Relaxed structures: Fm-3m Ni(100) on P21 HfZrO4(001) [ferroelectric hafnia (100)]

4 cells of Ni(100) on 1 of HfZrO4(001), with [01-1] along [100]; the film is strained by +3.1% and +2.7% in the plane and −3.2% along its normal. The learned potential PET-MAD placed the film on the substrate, for up to three pairs of terminations. DFT then relaxed up to 6 Å on each side of the interface, with the rest of the substrate held and the rest of the film rigid, and the same atoms of each slab alone.

The interface (Hf8Ni28O32Zr8), relaxed in r2SCAN+rVV10:
76
Lattice="5.0394 0 0 0 5.0603 0 0 0 46.08" pbc="T T F"
O 0.007 1.216 7.045
O 2.485 3.902 7.234
Hf 1.207 2.496 7.974
Hf 3.809 0.032 8.156
O 2.71 1.572 8.841
O 0.101 3.769 9.082
O 0.096 1.246 9.628
O 2.776 4.206 9.969
Zr 3.832 2.51 10.585
Zr 1.189 0.005 10.876
O 2.172 1.769 11.466
O 4.861 3.786 11.899
O 4.843 1.26 12.203
O 2.172 4.335 12.682
Hf 1.163 2.516 13.204
Hf 3.87 5.046 13.539
O 2.861 1.805 14.061
O 0.201 3.782 14.587
O 0.192 1.254 14.757
O 2.894 4.362 15.299
Zr 3.859 2.51 15.83
Zr 1.175 5.04 16.16
O 2.14 1.832 16.691
O 4.842 3.784 17.233
O 4.833 1.252 17.403
O 2.173 4.335 17.929
Hf 1.164 2.516 18.451
Hf 3.871 5.046 18.786
O 2.862 1.805 19.308
O 0.202 3.782 19.834
O 0.193 1.254 20.003
O 2.895 4.362 20.546
Zr 3.86 2.51 21.077
Zr 1.176 5.04 21.407
O 2.141 1.832 21.937
O 4.846 3.796 22.435
O 4.836 1.264 22.705
O 2.197 4.294 23.156
Hf 1.166 2.534 23.711
Hf 3.845 5.056 24.034
O 2.731 1.68 24.663
O 0.165 3.812 24.985
O 0.109 1.29 25.387
O 2.838 4.223 25.763
Zr 3.859 2.588 26.415
Zr 1.243 0.044 26.566
O 2.411 1.53 27.408
O 0.011 3.833 27.557
Ni 3.732 1.396 28.937
Ni 1.15 1.43 28.962
Ni 3.696 3.959 29.008
Ni 1.254 3.96 29.056
Ni 2.462 0.152 30.67
Ni 4.974 0.195 30.66
Ni 2.47 2.688 30.674
Ni 4.962 2.66 30.667
Ni 1.199 1.427 32.344
Ni 1.191 3.95 32.333
Ni 3.72 3.958 32.339
Ni 3.715 1.421 32.352
Ni 2.456 0.159 34.012
Ni 4.976 0.159 34.012
Ni 2.456 2.689 34.012
Ni 4.976 2.689 34.012
Ni 1.196 1.424 35.691
Ni 3.716 1.424 35.691
Ni 1.196 3.954 35.691
Ni 3.716 3.954 35.691
Ni 2.456 0.159 37.37
Ni 4.976 0.159 37.37
Ni 2.456 2.689 37.37
Ni 4.976 2.689 37.37
Ni 1.196 1.424 39.048
Ni 3.716 1.424 39.048
Ni 1.196 3.954 39.048
Ni 3.716 3.954 39.048

The strained slab of Fm-3m Ni(100) alone (Ni28), relaxed in r2SCAN+rVV10:
28
Lattice="5.0394 0 0 0 5.0603 0 0 0 24" pbc="T T F"
Ni 1.195 1.428 7.028
Ni 3.714 1.428 7.028
Ni 1.195 3.958 7.028
Ni 3.714 3.958 7.028
Ni 2.455 0.163 8.628
Ni 4.974 0.163 8.628
Ni 2.455 2.693 8.628
Ni 4.974 2.693 8.628
Ni 1.195 1.428 10.326
Ni 3.714 1.428 10.326
Ni 1.195 3.958 10.326
Ni 3.714 3.958 10.326
Ni 2.455 0.163 12
Ni 4.974 0.163 12
Ni 2.455 2.693 12
Ni 4.974 2.693 12
Ni 1.195 1.428 13.678
Ni 3.714 1.428 13.678
Ni 1.195 3.958 13.678
Ni 3.714 3.958 13.678
Ni 2.455 0.163 15.357
Ni 4.974 0.163 15.357
Ni 2.455 2.693 15.357
Ni 4.974 2.693 15.357
Ni 1.195 1.428 17.035
Ni 3.714 1.428 17.035
Ni 1.195 3.958 17.035
Ni 3.714 3.958 17.035

The interface (Hf8Ni28O32Zr8), relaxed in r2SCAN+rVV10:
76
Lattice="5.0394 0 0 0 5.0603 0 0 0 46.08" pbc="T T F"
O 5.006 1.251 7.033
O 2.551 3.938 7.207
Zr 3.819 2.526 7.991
Zr 1.22 0.051 8.141
O 2.286 1.614 8.844
O 4.958 3.786 9.114
O 4.916 1.265 9.637
O 2.312 4.186 9.962
Hf 1.201 2.529 10.568
Hf 3.86 0.02 10.886
O 2.828 1.747 11.462
O 0.189 3.791 11.871
O 0.182 1.266 12.188
O 2.894 4.362 12.675
Zr 3.859 2.51 13.205
Zr 1.175 5.04 13.535
O 2.14 1.832 14.066
O 4.842 3.784 14.608
O 4.833 1.252 14.778
O 2.173 4.335 15.304
Hf 1.164 2.516 15.826
Hf 3.871 5.046 16.161
O 2.862 1.805 16.683
O 0.202 3.782 17.209
O 0.193 1.254 17.378
O 2.895 4.362 17.921
Zr 3.86 2.51 18.452
Zr 1.176 5.04 18.782
O 2.141 1.832 19.312
O 4.843 3.784 19.855
O 4.834 1.252 20.025
O 2.174 4.335 20.551
Hf 1.165 2.516 21.072
Hf 3.872 5.046 21.408
O 2.863 1.805 21.93
O 0.199 3.79 22.421
O 0.186 1.258 22.686
O 2.872 4.313 23.151
Zr 3.856 2.521 23.721
Zr 1.196 5.036 24.026
O 2.254 1.697 24.653
O 4.896 3.787 25
O 4.902 1.259 25.429
O 2.243 4.17 25.767
Hf 1.191 2.551 26.405
Hf 3.816 5.046 26.596
O 2.587 1.439 27.374
O 5.004 3.728 27.546
Ni 1.257 1.288 28.924
Ni 3.834 1.319 28.967
Ni 1.306 3.848 29.009
Ni 3.741 3.853 29.052
Ni 2.529 0.044 30.668
Ni 0.017 0.086 30.656
Ni 0.029 2.551 30.663
Ni 2.52 2.577 30.672
Ni 1.274 1.31 32.35
Ni 3.791 1.317 32.343
Ni 1.269 3.847 32.338
Ni 3.799 3.84 32.331
Ni 0.013 0.048 34.011
Ni 2.533 0.048 34.011
Ni 0.013 2.578 34.011
Ni 2.533 2.578 34.011
Ni 1.273 1.313 35.689
Ni 3.793 1.313 35.689
Ni 1.273 3.843 35.689
Ni 3.793 3.843 35.689
Ni 0.013 0.048 37.368
Ni 2.533 0.048 37.368
Ni 0.013 2.578 37.368
Ni 2.533 2.578 37.368
Ni 1.273 1.313 39.046
Ni 3.793 1.313 39.046
Ni 1.273 3.843 39.046
Ni 3.793 3.843 39.046
